Relaxed point defects in Y2AsTe2Rb (P-3m1)

Each is one defect in a periodic cell, named by the atoms that it adds and removes. Nearby atoms may have rearranged, and its site needn't be the most stable one. Unless it was free, the lattice is the bulk crystal's, which may come from another functional.

One interstitial Y atom (As14Rb14Te28Y29, charge +3), loosely relaxed in r2SCAN+rVV10:
85
Lattice="8.6251 7.4696 0 10.7814 -3.7348 0 -4.3125 0 -23.849" pbc="T T T"
As 4.311 2.487 -22.253
As 6.45 -1.256 -22.225
As 2.128 -1.234 -22.214
As -0.001 2.507 -22.226
As 8.625 2.458 -22.214
As 12.961 2.501 -22.209
As 6.487 6.212 -22.217
Y -2.159 1.245 -20.846
Y 4.238 -2.456 -20.666
Y 6.406 1.225 -20.691
Y 2.171 1.302 -20.691
Y 10.843 1.284 -20.663
Y 4.355 4.928 -20.686
Y 8.633 4.898 -20.66
Te 4.221 0.011 -18.893
Te 6.503 3.641 -18.889
Te 2.208 3.794 -18.887
Te -0.03 0.014 -18.763
Te 8.613 -0.038 -18.767
Te 10.782 3.725 -18.806
Te 15.116 3.739 -18.765
Y 8.62 -2.496 -17.224
Rb 4.31 2.49 -16.305
Rb 2.071 -1.27 -16.211
Rb 8.702 2.421 -16.21
Rb 12.958 2.581 -16.211
Rb 5.884 -0.92 -16.092
Rb 0.563 2.831 -16.09
Rb 6.491 5.552 -16.088
Te 8.62 -2.491 -14.168
Te 2.243 1.217 -13.661
Te 6.455 1.334 -13.662
Te 4.248 4.927 -13.659
Te 10.822 1.317 -13.617
Te 8.674 4.918 -13.616
Te 12.865 4.975 -13.618
Y 0.052 -0.025 -11.968
Y 8.626 0.049 -11.974
Y 15.052 3.707 -11.967
Y 4.343 0.005 -11.837
Y 2.15 3.706 -11.833
Y 10.785 3.735 -11.774
Y 6.454 3.759 -11.837
Te 6.535 -1.285 -10.216
Te 10.714 -1.285 -10.213
Te 6.475 6.302 -10.213
Te 2.131 -1.202 -10.106
Te 8.605 2.438 -10.111
Te 4.318 2.486 -10.072
Te 12.993 2.491 -10.105
Rb 8.627 -2.489 -7.567
Rb 6.469 1.192 -7.559
Rb 10.801 1.222 -7.583
Rb 2.116 1.278 -7.558
Rb 15.144 1.266 -7.557
Rb 8.594 4.972 -7.585
Rb 12.958 5.012 -7.58
Te 0 -0.004 -5.011
Te 4.304 0.008 -5.009
Te 8.638 0.002 -5.003
Te 12.947 0.016 -5.009
Te 6.474 3.73 -5.003
Te 10.787 3.737 -5.022
Te 15.092 3.747 -5.008
Y 10.792 -1.253 -3.259
Y 6.467 -1.239 -3.265
Y 4.304 2.489 -3.258
Y 8.632 2.492 -3.265
Y 12.934 2.494 -3.264
Y 17.249 2.489 -3.266
Y 10.782 6.225 -3.258
As 8.624 -2.49 -1.605
As 2.157 1.242 -1.613
As 10.78 1.237 -1.61
As 15.098 1.248 -1.608
As 6.468 1.253 -1.609
As 8.635 4.979 -1.606
As 12.939 4.977 -1.607
Y 8.604 -0.003 -0.058
Y 10.794 3.718 -0.056
Y 6.475 3.751 -0.055
Y 4.323 -0.007 -0.047
Y 12.937 0.012 -0.047
Y 15.092 3.733 -0.04
Y 8.612 7.461 -0.046

Te in place of one As atom (As13Rb14Te29Y28, charge +1), relaxed in r2SCAN+rVV10:
84
Lattice="8.6251 7.4696 0 10.7814 -3.7348 0 -4.3125 0 -23.849" pbc="T T T"
As 2.154 -1.25 -22.23
Te 6.466 -1.248 -22.218
As 0.001 2.48 -22.228
As 4.316 2.49 -22.228
As 8.62 2.489 -22.227
As 12.93 2.488 -22.232
As 6.471 6.223 -22.227
Y 2.179 1.245 -20.604
Y 10.771 1.219 -20.605
Y 4.293 4.995 -20.606
Y 8.626 4.976 -20.62
Y 4.189 -2.563 -20.517
Y -2.038 1.172 -20.518
Y 6.468 1.382 -20.519
Te 0.055 -0.038 -18.789
Te 4.322 -0.013 -18.831
Te 8.613 -0.016 -18.829
Te 2.152 3.729 -18.835
Te 10.722 3.688 -18.786
Te 15.09 3.74 -18.832
Te 6.46 3.799 -18.791
Rb 2.19 -1.265 -16.223
Rb 6.467 -1.249 -16.247
Rb -0.003 2.494 -16.246
Rb 4.302 2.48 -16.246
Rb 8.595 2.464 -16.223
Rb 12.942 2.483 -16.248
Rb 6.464 6.26 -16.224
Te 8.626 -2.481 -13.697
Te 2.156 1.246 -13.701
Te 6.462 1.241 -13.697
Te 10.781 1.248 -13.702
Te 4.313 4.981 -13.702
Te 8.626 4.98 -13.704
Te 12.946 4.972 -13.695
Y 0.001 -0.001 -11.92
Y 4.311 -0.004 -11.917
Y 8.625 0.002 -11.917
Y 2.155 3.734 -11.921
Y 6.469 3.733 -11.921
Y 10.782 3.733 -11.919
Y 15.098 3.733 -11.915
Te 2.155 -1.248 -10.14
Te 6.47 -1.247 -10.139
Te 10.782 -1.248 -10.143
Te 4.312 2.487 -10.143
Te 8.624 2.489 -10.141
Te 12.938 2.485 -10.141
Te 6.471 6.22 -10.142
Rb 8.634 -2.495 -7.601
Rb 6.476 1.245 -7.6
Rb 10.776 1.244 -7.605
Rb 15.093 1.246 -7.603
Rb 2.157 1.254 -7.601
Rb 8.626 4.988 -7.6
Rb 12.94 4.978 -7.607
Te 0.009 0.007 -5.028
Te 4.32 0.005 -5.027
Te 8.626 -0.002 -5.025
Te 12.932 0.006 -5.027
Te 6.472 3.74 -5.027
Te 10.784 3.74 -5.024
Te 15.096 3.734 -5.027
Y 6.466 -1.255 -3.269
Y 4.302 2.493 -3.282
Y 8.628 2.48 -3.282
Y 12.932 2.496 -3.268
Y 17.258 2.499 -3.283
Y 10.793 6.227 -3.269
Y 10.78 -1.246 -3.248
As 8.63 -2.49 -1.615
As 2.154 1.247 -1.618
As 10.783 1.239 -1.616
As 6.444 1.258 -1.647
As 15.12 1.259 -1.648
As 8.626 4.95 -1.647
As 12.939 4.978 -1.632
Y 8.519 0.061 -0.079
Y 13.042 0.058 -0.079
Y 8.624 7.344 -0.078
Y 4.299 -0.002 -0.017
Y 6.469 3.733 -0.013
Y 10.788 3.725 -0.02
Y 15.097 3.746 -0.017

Te in place of one Rb atom (As14Rb13Te29Y28, charge +1), relaxed in r2SCAN+rVV10:
84
Lattice="8.6251 7.4696 0 10.7814 -3.7348 0 -4.3125 0 -23.849" pbc="T T T"
Y 4.309 -0.029 -23.844
As 12.937 2.444 -22.256
As 6.472 -1.271 -22.213
As 2.181 -1.243 -22.176
As -0.037 2.497 -22.19
As 4.298 2.452 -22.216
As 8.626 2.462 -22.216
As 6.467 6.167 -22.244
Y 4.338 -2.609 -20.666
Y -2.172 1.098 -20.657
Y 2.063 1.313 -20.652
Y 6.468 1.265 -20.655
Y 10.832 1.303 -20.668
Y 4.311 4.938 -20.599
Y 8.636 4.959 -20.596
Te 15.098 3.711 -18.87
Te 8.617 -0.152 -18.786
Te 4.315 -0.119 -18.802
Te 0.044 -0.032 -18.811
Te 2.088 3.729 -18.808
Te 6.464 3.698 -18.829
Te 10.795 3.701 -18.837
Te 6.46 -0.159 -16.915
Rb 2.216 -1.277 -16.177
Rb -0.031 2.449 -16.17
Rb 4.257 2.587 -16.214
Rb 8.665 2.571 -16.216
Rb 13.014 2.605 -16.226
Rb 6.419 6.337 -16.238
Te 8.583 -2.466 -13.682
Te 2.169 1.241 -13.679
Te 6.475 1.164 -13.733
Te 10.81 1.26 -13.707
Te 4.322 4.994 -13.679
Te 8.622 5.005 -13.703
Te 12.999 5.006 -13.676
Y -0.023 0.019 -11.92
Y 4.311 -0.026 -11.895
Y 8.657 -0.021 -11.916
Y 2.168 3.738 -11.91
Y 6.48 3.723 -11.947
Y 15.107 3.741 -11.89
Y 10.81 3.751 -11.933
Te 4.339 2.483 -10.154
Te 8.627 2.484 -10.171
Te 2.146 -1.247 -10.13
Te 6.488 -1.244 -10.114
Te 10.8 -1.248 -10.118
Te 12.936 2.482 -10.121
Te 6.483 6.188 -10.14
Rb 8.64 -2.521 -7.587
Rb 2.177 1.237 -7.589
Rb 6.48 1.241 -7.588
Rb 10.768 1.243 -7.587
Rb 15.097 1.229 -7.589
Rb 8.629 4.957 -7.587
Rb 12.942 4.972 -7.583
Te 0.005 -0.019 -5.013
Te 4.318 -0.01 -5.009
Te 8.631 -0.021 -5.013
Te 12.936 -0.013 -5.008
Te 6.474 3.723 -5.009
Te 10.788 3.722 -5.008
Te 15.092 3.72 -5.012
Y 6.472 -1.264 -3.252
Y 8.626 2.464 -3.252
Y 17.245 2.472 -3.254
Y 10.782 6.206 -3.255
Y 10.779 -1.266 -3.246
Y 4.312 2.474 -3.246
Y 12.936 2.463 -3.249
As 8.624 -2.514 -1.608
As 2.164 1.224 -1.602
As 6.46 1.222 -1.602
As 10.777 1.221 -1.612
As 15.09 1.225 -1.608
As 8.623 4.953 -1.608
As 12.944 4.961 -1.596
Y 4.314 -0.034 -0.017
Y 12.919 -0.019 -0.007
Y 6.469 3.711 -0.036
Y 10.777 3.699 -0.015
Y 15.09 3.725 -0.028
Y 8.634 7.445 -0.034

Te in place of one Rb atom (As14Rb13Te29Y28, charge -1), loosely relaxed in r2SCAN+rVV10:
84
Lattice="8.6251 7.4696 0 10.7814 -3.7348 0 -4.3125 0 -23.849" pbc="T T T"
As 2.131 -1.235 -22.285
As 6.466 -1.217 -22.286
As -0.001 2.507 -22.288
As 4.307 2.522 -22.285
As 8.621 2.51 -22.269
As 12.927 2.502 -22.259
As 6.454 6.239 -22.246
Y 4.27 -2.456 -20.665
Y 2.149 1.244 -20.66
Y -2.122 1.29 -20.66
Y 10.767 1.242 -20.622
Y 6.461 1.273 -20.639
Y 4.283 4.98 -20.623
Y 8.615 4.987 -20.621
Te 4.308 0.024 -18.97
Te 15.088 3.817 -18.95
Te 0 -0.008 -18.854
Te 8.582 0 -18.89
Te 2.142 3.674 -18.861
Te 10.765 3.717 -18.863
Te 6.439 3.78 -18.839
Te 5.764 -2.421 -16.261
Rb 2.327 -1.275 -16.287
Rb 12.776 2.155 -16.259
Rb 4.414 2.299 -16.267
Rb 8.544 2.404 -16.267
Rb 6.355 6.371 -16.25
Rb 10.57 -1.296 -16.249
Te 2.169 1.256 -13.695
Te 4.332 4.968 -13.671
Te 8.658 5 -13.738
Te 6.511 1.202 -13.626
Te 10.748 1.224 -13.636
Te 13.049 5.041 -13.581
Te 8.654 -2.467 -13.546
Y 0.034 0.003 -11.897
Y 4.347 0.072 -11.856
Y 2.172 3.737 -11.901
Y 6.513 3.728 -11.927
Y 10.789 3.737 -11.932
Y 8.633 -0.011 -11.822
Y 15.169 3.71 -11.836
Te 2.197 -1.258 -10.134
Te 10.834 -1.252 -10.075
Te 6.475 -1.241 -10.052
Te 4.342 2.538 -10.092
Te 8.666 2.524 -10.101
Te 12.939 2.499 -10.124
Te 6.531 6.2 -10.081
Rb 8.65 -2.481 -7.56
Rb 2.191 1.237 -7.57
Rb 6.499 1.285 -7.566
Rb 10.797 1.257 -7.568
Rb 15.1 1.282 -7.564
Rb 8.665 4.998 -7.557
Rb 12.936 4.983 -7.559
Te 0.01 0.025 -5.015
Te 4.328 0.023 -5.022
Te 8.631 0.021 -5.018
Te 12.944 0.021 -5.02
Te 6.474 3.764 -5.02
Te 10.789 3.752 -5.012
Te 15.099 3.765 -5.014
Y 6.472 -1.223 -3.242
Y 10.783 -1.225 -3.243
Y 4.316 2.508 -3.248
Y 8.624 2.508 -3.242
Y 12.942 2.507 -3.244
Y 17.255 2.51 -3.244
Y 10.787 6.244 -3.243
As 8.624 -2.473 -1.642
As 2.156 1.263 -1.646
As 6.466 1.265 -1.64
As 10.781 1.272 -1.647
As 15.096 1.264 -1.646
As 8.628 5.004 -1.647
As 12.936 4.998 -1.648
Y 10.779 -3.712 -0.009
Y 4.303 0.012 -0.028
Y 8.63 0.021 -0.028
Y 12.93 0.023 -0.025
Y 15.084 3.745 -0.022
Y 6.472 3.758 -0.018
Y 10.779 3.757 -0.011

Te in place of one Y atom (As14Rb14Te29Y27, charge +1), relaxed in r2SCAN+rVV10:
84
Lattice="8.6251 7.4696 0 10.7814 -3.7348 0 -4.3125 0 -23.849" pbc="T T T"
As 2.156 -1.247 -22.24
As 6.467 -1.247 -22.24
As -0.002 2.487 -22.24
As 4.31 2.489 -22.241
As 8.623 2.489 -22.241
As 12.936 2.488 -22.24
As 6.467 6.222 -22.239
Y 4.312 -2.492 -20.631
Y -2.158 1.24 -20.631
Y 2.154 1.243 -20.633
Y 6.465 1.244 -20.634
Y 10.779 1.242 -20.635
Y 4.31 4.977 -20.631
Y 8.626 4.976 -20.632
Te 8.618 -0.006 -18.856
Te 2.146 3.726 -18.85
Te 6.466 3.729 -18.852
Te 10.781 3.724 -18.851
Te 0.001 -0.01 -18.848
Te 4.308 -0.003 -18.849
Te 15.089 3.726 -18.847
Rb 2.17 -1.265 -16.331
Rb 6.469 -1.245 -16.33
Rb -0.031 2.479 -16.336
Rb 4.31 2.503 -16.331
Rb 8.621 2.486 -16.323
Rb 12.933 2.476 -16.324
Rb 6.478 6.221 -16.331
Te 8.588 -2.511 -13.654
Te 2.138 1.246 -13.747
Te 6.456 1.24 -13.716
Te 10.779 1.228 -13.717
Te 4.331 5.015 -13.662
Te 8.632 4.985 -13.714
Te 12.982 4.957 -13.662
Y 0.035 -0.003 -11.92
Y 4.29 0.032 -11.933
Y 8.639 0.028 -11.927
Y 2.145 3.703 -11.937
Y 6.496 3.695 -11.933
Y 10.748 3.732 -11.946
Te 15.096 3.73 -11.934
Te 2.15 -1.255 -10.153
Te 6.454 -1.291 -10.205
Te 4.33 2.488 -10.153
Te 12.976 2.51 -10.211
Te 6.429 6.24 -10.202
Te 10.785 -1.234 -10.148
Te 8.647 2.484 -10.118
Rb 8.631 -2.483 -7.542
Rb 2.163 1.246 -7.546
Rb 6.47 1.228 -7.537
Rb 15.094 1.241 -7.539
Rb 10.815 1.253 -7.533
Rb 8.612 4.997 -7.538
Rb 12.93 4.982 -7.538
Te 0.004 0.008 -5.015
Te 4.314 0.006 -5.014
Te 8.633 0.007 -5.019
Te 12.945 0.002 -5.012
Te 6.473 3.738 -5.019
Te 10.783 3.742 -5.017
Te 15.098 3.74 -5.02
Y 6.471 -1.244 -3.237
Y 10.784 -1.243 -3.233
Y 4.316 2.49 -3.233
Y 8.627 2.491 -3.235
Y 12.94 2.492 -3.236
Y 17.252 2.491 -3.237
Y 10.782 6.227 -3.234
As 8.627 -2.489 -1.628
As 2.158 1.245 -1.626
As 6.472 1.245 -1.627
As 10.783 1.247 -1.627
As 15.096 1.246 -1.627
As 8.626 4.98 -1.627
As 12.94 4.981 -1.627
Y 0 -0.001 -0.008
Y 4.313 -0.001 -0.008
Y 8.626 -0.001 -0.009
Y 12.938 0 -0.009
Y 6.468 3.735 -0.009
Y 10.781 3.735 -0.01
Y 15.095 3.735 -0.01

As in place of one Te atom (As15Rb14Te27Y28, charge -1), relaxed in r2SCAN+rVV10:
84
Lattice="8.6251 7.4696 0 10.7814 -3.7348 0 -4.3125 0 -23.849" pbc="T T T"
Y 0.007 0.002 -23.814
Y 4.313 0.001 -23.814
Y 8.631 -0.01 -23.825
Y 2.162 3.732 -23.813
Y 6.46 3.74 -23.823
Y 10.794 3.742 -23.823
Y 4.313 7.467 -23.83
As 2.167 -1.257 -22.219
As 6.47 -1.231 -22.243
As -0.013 2.484 -22.216
As 4.314 2.498 -22.221
As 8.627 2.491 -22.222
As 12.92 2.479 -22.247
As 6.484 6.214 -22.242
Y 2.154 1.242 -20.623
Y 6.461 1.249 -20.612
Y 10.78 1.228 -20.612
Y 8.637 4.984 -20.613
Y 4.438 -2.563 -20.52
Y -2.278 1.171 -20.523
Y 4.314 5.117 -20.524
As 15.088 3.722 -19
Te 0.007 -0.006 -18.83
Te 4.302 0.005 -18.837
Te 8.621 -0.003 -18.833
Te 2.148 3.721 -18.834
Te 6.474 3.725 -18.837
Te 10.775 3.721 -18.834
Rb 6.465 -1.368 -16.392
Rb 13.042 2.549 -16.387
Rb 6.36 6.284 -16.39
Rb 2.151 -1.248 -16.294
Rb -0.002 2.491 -16.292
Rb 4.319 2.481 -16.295
Rb 8.626 2.484 -16.295
Te 8.62 -2.493 -13.727
Te 2.159 1.247 -13.711
Te 6.47 1.219 -13.736
Te 10.808 1.262 -13.734
Te 4.31 4.986 -13.729
Te 8.603 4.994 -13.735
Te 12.943 4.979 -13.726
Y 8.637 0.002 -11.954
Y 6.465 3.726 -11.953
Y 10.776 3.743 -11.953
Y -0.006 0 -11.94
Y 4.317 -0.005 -11.938
Y 2.161 3.74 -11.937
Y 15.094 3.734 -11.939
Te 2.155 -1.245 -10.154
Te 6.478 -1.244 -10.153
Te 10.783 -1.245 -10.154
Te 4.315 2.487 -10.151
Te 8.628 2.489 -10.162
Te 12.933 2.495 -10.151
Te 6.466 6.218 -10.154
Rb 8.633 -2.496 -7.567
Rb 2.158 1.242 -7.567
Rb 6.476 1.246 -7.567
Rb 10.779 1.247 -7.571
Rb 15.093 1.247 -7.569
Rb 8.629 4.98 -7.569
Rb 12.94 4.982 -7.566
Te 0.006 0.005 -5.008
Te 4.318 0.01 -5.009
Te 8.63 0.005 -5.009
Te 12.943 0.007 -5.012
Te 6.476 3.743 -5.01
Te 10.786 3.737 -5.011
Te 15.1 3.742 -5.011
Y 6.469 -1.241 -3.212
Y 10.788 -1.24 -3.217
Y 4.319 2.495 -3.212
Y 8.63 2.488 -3.215
Y 12.944 2.492 -3.205
Y 17.251 2.493 -3.216
Y 10.789 6.223 -3.22
As 8.631 -2.486 -1.614
As 2.16 1.242 -1.612
As 6.47 1.247 -1.624
As 10.786 1.247 -1.618
As 15.097 1.243 -1.624
As 8.629 4.981 -1.613
As 12.939 4.98 -1.622

Rb in place of one Te atom (As14Rb15Te27Y28, charge +3), relaxed in r2SCAN+rVV10:
84
Lattice="8.6251 7.4696 0 10.7814 -3.7348 0 -4.3125 0 -23.849" pbc="T T T"
As 4.313 2.491 -22.255
As 2.15 -1.24 -22.249
As 6.472 -1.249 -22.248
As -0.008 2.496 -22.245
As 8.629 2.489 -22.247
As 12.94 2.496 -22.248
As 6.475 6.236 -22.246
Y 4.305 -2.484 -20.666
Y -2.158 1.248 -20.65
Y 6.469 1.227 -20.683
Y 2.139 1.258 -20.682
Y 10.786 1.25 -20.664
Y 4.329 4.991 -20.684
Y 8.626 4.978 -20.665
Te -0.004 -0.008 -18.85
Te 4.271 0.028 -18.909
Te 6.462 3.683 -18.912
Te 10.777 3.733 -18.885
Te 15.082 3.735 -18.854
Te 2.2 3.754 -18.908
Te 8.63 -0.001 -18.849
Rb 6.336 -1.149 -16.545
Rb 0.152 2.557 -16.547
Rb 6.444 6.063 -16.546
Rb 2.201 -1.28 -16.41
Rb 4.31 2.491 -16.367
Rb 8.633 2.55 -16.409
Rb 12.877 2.471 -16.409
Rb 8.65 -2.481 -13.858
Te 10.652 1.141 -13.698
Te 2.048 1.176 -13.705
Te 6.581 1.199 -13.708
Te 13.093 4.936 -13.707
Te 4.299 5.121 -13.712
Te 8.589 5.153 -13.706
Y 4.404 0.015 -11.981
Y 2.122 3.657 -11.979
Y 10.779 3.741 -12.043
Y 6.409 3.818 -11.984
Y 0.363 -0.197 -11.585
Y 8.61 0.413 -11.59
Y 14.748 3.533 -11.598
Te 10.7 -1.293 -10.252
Te 6.554 -1.286 -10.242
Te 4.309 2.496 -10.228
Te 6.463 6.332 -10.247
Te 12.683 2.33 -10.053
Te 8.602 2.806 -10.05
Te 2.439 -1.386 -10.046
Rb 6.441 1.247 -7.491
Rb 15.12 1.236 -7.493
Rb 2.169 1.282 -7.493
Rb 8.633 -2.48 -7.44
Rb 10.673 1.207 -7.405
Rb 13.045 4.915 -7.401
Rb 8.645 5.111 -7.406
Te 4.311 0.007 -5.015
Te 8.59 0.001 -4.98
Te 12.942 0.023 -5.016
Te 0.016 0.053 -4.979
Te 6.485 3.744 -5.017
Te 10.791 3.746 -5.004
Te 15.132 3.72 -4.979
Y 6.456 -1.249 -3.215
Y 10.784 -1.218 -3.216
Y 4.316 2.498 -3.237
Y 8.626 2.499 -3.224
Y 12.945 2.492 -3.224
Y 17.273 2.489 -3.215
Y 10.788 6.235 -3.224
As 8.629 -2.483 -1.625
As 15.102 1.247 -1.63
As 2.162 1.257 -1.631
As 6.466 1.252 -1.631
As 10.785 1.256 -1.626
As 8.636 4.984 -1.625
As 12.936 4.982 -1.625
Y 10.784 -3.725 -0.021
Y 4.311 0.007 -0.022
Y 8.622 0.004 -0.023
Y 12.943 0.005 -0.021
Y 6.471 3.739 -0.022
Y 10.786 3.737 -0.018
Y 15.098 3.738 -0.022

Rb in place of one As atom (As13Rb15Te28Y28, charge +2), relaxed in r2SCAN+rVV10:
84
Lattice="8.6251 7.4696 0 10.7814 -3.7348 0 -4.3125 0 -23.849" pbc="T T T"
As 2.191 -1.263 -22.23
As 8.603 2.444 -22.224
As -0.022 2.469 -22.235
As 4.316 2.504 -22.247
As 12.927 2.532 -22.247
As 6.471 6.23 -22.231
Rb 6.459 -1.253 -22.081
Y 2.235 1.248 -20.66
Y 10.744 1.158 -20.662
Y 4.244 5.046 -20.665
Y 8.62 4.957 -20.689
Y -1.744 0.978 -20.376
Y 6.428 1.734 -20.387
Y 12.508 4.718 -20.383
Te 4.434 -0.074 -18.995
Te 8.49 -0.083 -19.03
Te 15.082 3.874 -18.992
Te 2.16 3.723 -18.863
Te 0.266 -0.139 -18.703
Te 10.552 3.552 -18.686
Te 6.43 4.021 -18.694
Rb 6.47 -1.244 -16.192
Rb 10.758 -1.198 -16.229
Rb 4.274 2.447 -16.222
Rb 12.994 2.475 -16.221
Rb 2.287 -1.314 -16.131
Rb 8.5 2.412 -16.136
Rb 6.46 6.366 -16.134
Te 8.628 -2.447 -13.66
Te 2.145 1.241 -13.699
Te 6.432 1.227 -13.663
Te 10.779 1.259 -13.701
Te 4.322 4.976 -13.699
Te 8.627 4.982 -13.702
Te 12.975 4.958 -13.661
Y 0.001 0 -11.914
Y 4.297 -0.011 -11.895
Y 8.623 0.02 -11.895
Y 2.155 3.734 -11.926
Y 6.466 3.735 -11.919
Y 10.783 3.733 -11.915
Y 15.111 3.723 -11.893
Te 10.784 -1.244 -10.153
Te 4.309 2.49 -10.152
Te 2.146 -1.252 -10.139
Te 6.47 -1.251 -10.137
Te 8.621 2.507 -10.143
Te 12.935 2.478 -10.147
Te 6.479 6.212 -10.141
Rb 8.643 -2.503 -7.627
Rb 6.476 1.239 -7.626
Rb 10.761 1.241 -7.628
Rb 15.084 1.237 -7.624
Rb 2.156 1.266 -7.628
Rb 8.628 4.992 -7.61
Rb 12.937 4.974 -7.629
Te 0.041 0.031 -5.013
Te 4.304 0.013 -5.02
Te 8.626 -0.045 -5.024
Te 12.896 0.025 -5.023
Te 6.476 3.726 -5.031
Te 10.783 3.725 -5.013
Te 15.103 3.743 -5.015
Y 6.453 -1.246 -3.279
Y 8.647 2.444 -3.322
Y 4.283 2.528 -3.325
Y 12.955 2.524 -3.271
Y 17.305 2.517 -3.337
Y 10.826 6.218 -3.278
Y 10.797 -1.23 -3.191
As 6.368 1.291 -1.7
As 15.183 1.304 -1.711
As 8.628 4.869 -1.714
As 12.931 4.985 -1.635
As 8.682 -2.459 -1.52
As 10.785 1.172 -1.53
As 2.097 1.271 -1.531
Y 8.338 0.184 -0.206
Y 13.243 0.175 -0.204
Y 8.638 7.122 -0.203
Y 4.261 0.002 -0.026
Y 6.477 3.738 -0.035
Y 10.804 3.697 -0.021
Y 15.118 3.77 -0.026

Rb in place of one As atom (As13Rb15Te28Y28, charge +4), relaxed in r2SCAN+rVV10:
84
Lattice="8.6251 7.4696 0 10.7814 -3.7348 0 -4.3125 0 -23.849" pbc="T T T"
As 2.193 -1.258 -22.23
As -0.026 2.46 -22.242
As 4.337 2.487 -22.242
As 8.599 2.458 -22.225
As 12.924 2.525 -22.25
As 6.463 6.248 -22.234
Rb 6.463 -1.245 -22.061
Y 8.623 4.973 -20.663
Y 10.739 1.143 -20.633
Y 2.251 1.255 -20.636
Y 4.24 5.053 -20.64
Y -1.733 0.994 -20.35
Y 6.455 1.73 -20.357
Y 12.515 4.727 -20.357
Te 4.44 -0.068 -19.008
Te 8.496 -0.088 -19.006
Te 15.084 3.872 -19.007
Te 2.151 3.729 -18.869
Te 0.281 -0.124 -18.688
Te 10.544 3.546 -18.693
Te 6.421 4.025 -18.695
Rb 6.476 -1.242 -16.178
Rb 10.758 -1.202 -16.215
Rb 4.283 2.45 -16.208
Rb 12.991 2.488 -16.21
Rb 2.291 -1.312 -16.115
Rb 8.501 2.42 -16.115
Rb 6.465 6.379 -16.115
Te 8.63 -2.444 -13.662
Te 2.147 1.245 -13.7
Te 6.43 1.23 -13.665
Te 10.783 1.262 -13.701
Te 4.322 4.98 -13.702
Te 8.629 4.987 -13.7
Te 12.982 4.954 -13.659
Y -0.001 0.004 -11.908
Y 4.299 -0.012 -11.892
Y 8.622 0.022 -11.893
Y 2.158 3.735 -11.921
Y 6.465 3.735 -11.915
Y 10.785 3.733 -11.909
Y 15.116 3.722 -11.888
Te 2.147 -1.254 -10.135
Te 6.469 -1.254 -10.13
Te 10.784 -1.241 -10.147
Te 4.31 2.486 -10.148
Te 8.62 2.506 -10.139
Te 12.937 2.477 -10.142
Te 6.479 6.209 -10.136
Rb 8.642 -2.51 -7.639
Rb 6.473 1.236 -7.643
Rb 10.761 1.238 -7.642
Rb 15.083 1.235 -7.638
Rb 2.157 1.262 -7.642
Rb 8.627 4.99 -7.629
Rb 12.934 4.968 -7.642
Te 0.039 0.028 -5.012
Te 4.307 0.01 -5.023
Te 8.632 -0.049 -5.009
Te 12.894 0.021 -5.014
Te 6.473 3.735 -5.035
Te 10.785 3.729 -5.02
Te 15.102 3.737 -5.023
Y 8.632 2.446 -3.359
Y 4.276 2.517 -3.358
Y 17.292 2.512 -3.363
Y 6.442 -1.258 -3.308
Y 12.942 2.519 -3.303
Y 10.814 6.211 -3.307
Y 10.785 -1.244 -3.21
As 6.371 1.292 -1.699
As 15.183 1.301 -1.697
As 8.628 4.869 -1.7
As 12.934 4.977 -1.636
As 8.684 -2.457 -1.518
As 10.782 1.173 -1.52
As 2.1 1.273 -1.523
Y 8.331 0.173 -0.218
Y 13.233 0.165 -0.215
Y 8.624 7.127 -0.217
Y 4.256 -0.003 -0.043
Y 6.473 3.732 -0.047
Y 10.809 3.689 -0.041
Y 15.121 3.784 -0.045

Rb in place of one As atom (As13Rb15Te28Y28, charge +3, atomic moments summing to 0.5 μB), relaxed in r2SCAN+rVV10:
84
Lattice="8.6251 7.4696 0 10.7814 -3.7348 0 -4.3125 0 -23.849" pbc="T T T"
As 2.19 -1.26 -22.228
As -0.022 2.458 -22.236
As 4.331 2.495 -22.244
As 8.599 2.453 -22.223
As 12.924 2.531 -22.246
As 6.466 6.242 -22.232
Rb 6.461 -1.25 -22.06
Y 8.619 4.965 -20.669
Y 10.739 1.144 -20.645
Y 2.25 1.255 -20.641
Y 4.239 5.05 -20.647
Y -1.741 0.988 -20.354
Y 6.445 1.732 -20.364
Y 12.515 4.726 -20.361
Te 4.437 -0.067 -18.995
Te 8.497 -0.085 -19.007
Te 15.081 3.863 -18.991
Te 2.152 3.729 -18.863
Te 0.275 -0.125 -18.697
Te 10.551 3.541 -18.69
Te 6.419 4.022 -18.69
Rb 6.473 -1.242 -16.172
Rb 10.76 -1.203 -16.211
Rb 4.283 2.449 -16.205
Rb 12.99 2.484 -16.207
Rb 2.287 -1.314 -16.11
Rb 8.5 2.419 -16.113
Rb 6.466 6.37 -16.113
Te 8.631 -2.443 -13.665
Te 2.149 1.242 -13.704
Te 6.43 1.228 -13.667
Te 10.783 1.261 -13.706
Te 4.322 4.977 -13.705
Te 8.627 4.983 -13.702
Te 12.979 4.955 -13.663
Y 0.001 0.003 -11.912
Y 4.297 -0.013 -11.895
Y 8.623 0.023 -11.896
Y 2.157 3.734 -11.926
Y 6.465 3.735 -11.917
Y 10.785 3.733 -11.912
Y 15.115 3.723 -11.894
Te 10.783 -1.242 -10.151
Te 4.31 2.487 -10.152
Te 2.148 -1.252 -10.138
Te 6.47 -1.251 -10.136
Te 8.62 2.506 -10.143
Te 12.938 2.479 -10.147
Te 6.479 6.213 -10.14
Rb 6.472 1.237 -7.655
Rb 10.76 1.242 -7.652
Rb 2.157 1.262 -7.654
Rb 12.935 4.971 -7.65
Rb 8.643 -2.505 -7.65
Rb 15.085 1.238 -7.649
Rb 8.63 4.99 -7.64
Te 0.042 0.029 -5.013
Te 4.302 0.01 -5.03
Te 8.629 -0.047 -5.015
Te 12.895 0.025 -5.016
Te 6.472 3.732 -5.037
Te 10.783 3.729 -5.029
Te 15.104 3.738 -5.025
Y 17.296 2.513 -3.353
Y 6.443 -1.254 -3.299
Y 8.641 2.449 -3.346
Y 4.28 2.518 -3.346
Y 12.944 2.526 -3.293
Y 10.821 6.211 -3.297
Y 10.789 -1.239 -3.203
As 6.374 1.29 -1.694
As 15.177 1.299 -1.701
As 8.628 4.872 -1.701
As 12.933 4.98 -1.632
As 8.682 -2.457 -1.517
As 10.785 1.172 -1.523
As 2.097 1.273 -1.527
Y 8.338 0.176 -0.206
Y 13.235 0.166 -0.2
Y 8.629 7.129 -0.207
Y 4.256 -0.001 -0.035
Y 6.474 3.736 -0.036
Y 10.808 3.693 -0.03
Y 15.119 3.778 -0.033
